Relaxed structures: Fm-3m Cu(111) on Fm-3m TiC(100)

5 cells of Cu(111) on 3 of TiC(100), with [1-21] along [001]; the film is strained by +2.8% and −1.0% in the plane and −0.4% along its normal. The learned potential PET-MAD placed the film on the substrate, for up to three pairs of terminations. DFT then relaxed up to 6 Å on each side of the interface, with the rest of the substrate held and the rest of the film rigid, and the same atoms of each slab alone.

The interface (C18Cu30Ti18), relaxed in r2SCAN+rVV10:
66
Lattice="3.0589 3.0589 0 -6.1178 3.0589 0 0 0 36" pbc="T T F"
C -0.001 0 6.515
C -3.06 3.059 6.515
C -0.001 3.059 6.515
Ti -1.531 1.53 6.616
Ti 1.528 1.53 6.616
Ti -1.531 4.589 6.616
Ti -0.001 0.002 8.705
C -1.531 1.529 8.689
C 1.528 1.529 8.689
Ti -3.06 3.061 8.705
Ti -0.001 3.061 8.705
C -1.531 4.588 8.689
Ti -1.53 1.532 10.85
Ti 1.528 1.532 10.85
C -3.059 3.058 10.842
C 0 3.058 10.842
C 3.059 3.058 10.842
Ti -1.53 4.591 10.85
Ti 0.001 0.002 12.992
C -1.528 1.532 13.02
C 1.531 1.533 13.021
Ti -3.057 3.062 12.992
Ti 0.001 3.061 12.992
C -1.528 4.59 13.017
Ti -1.525 1.53 15.126
Ti 1.528 1.535 15.125
Ti -1.523 4.595 15.129
C 0 0.006 15.178
C -3.055 3.063 15.167
C 0.005 3.06 15.178
Ti -3.045 3.072 17.206
Ti -0.005 3.062 17.23
Ti -3.056 6.113 17.229
C -1.521 4.598 17.408
C -1.53 1.54 17.477
C -4.578 4.588 17.48
Cu 0.502 1.171 19.435
Cu -3.993 2.097 19.375
Cu -1.473 2.796 19.401
Cu 1.191 3.536 19.436
Cu -3.294 4.63 19.396
Cu -5.264 2.7 21.419
Cu -2.821 3.279 21.41
Cu -0.337 3.891 21.42
Cu -0.919 1.484 21.494
Cu 1.509 2.114 21.494
Cu -2.345 1.928 23.47
Cu 0.107 2.547 23.506
Cu 2.563 3.148 23.51
Cu -4.174 3.754 23.477
Cu -1.73 4.371 23.454
Cu 0.556 1.143 25.525
Cu -3.726 2.367 25.525
Cu -1.279 2.979 25.525
Cu 1.168 3.59 25.525
Cu -3.115 4.814 25.525
Cu -0.855 1.568 27.547
Cu 1.592 2.18 27.547
Cu -5.138 2.792 27.547
Cu -2.691 3.403 27.547
Cu -0.244 4.015 27.547
Cu -2.26 2 29.559
Cu 0.187 2.611 29.559
Cu 2.634 3.223 29.559
Cu -4.095 3.835 29.559
Cu -1.648 4.447 29.559

The strained slab of Fm-3m Cu(111) alone (Cu30), relaxed in r2SCAN+rVV10:
30
Lattice="3.0589 3.0589 0 -6.1178 3.0589 0 0 0 24" pbc="T T F"
Cu 0.451 1.042 6.955
Cu -3.83 2.264 6.956
Cu -1.383 2.876 6.955
Cu 1.066 3.486 6.955
Cu -3.218 4.711 6.954
Cu -0.94 1.485 8.971
Cu 1.507 2.097 8.971
Cu -5.223 2.71 8.968
Cu -2.775 3.321 8.969
Cu -0.327 3.932 8.969
Cu -2.334 1.931 10.991
Cu 0.114 2.542 10.991
Cu 2.562 3.153 10.991
Cu -4.168 3.764 10.991
Cu -1.722 4.377 10.99
Cu 0.556 1.151 13.012
Cu -3.726 2.375 13.012
Cu -1.279 2.987 13.012
Cu 1.168 3.598 13.012
Cu -3.114 4.822 13.012
Cu -0.855 1.576 15.033
Cu 1.592 2.188 15.033
Cu -5.138 2.8 15.033
Cu -2.69 3.411 15.033
Cu -0.243 4.023 15.033
Cu -2.26 2.008 17.046
Cu 0.187 2.619 17.046
Cu 2.635 3.231 17.046
Cu -4.095 3.843 17.046
Cu -1.648 4.455 17.046
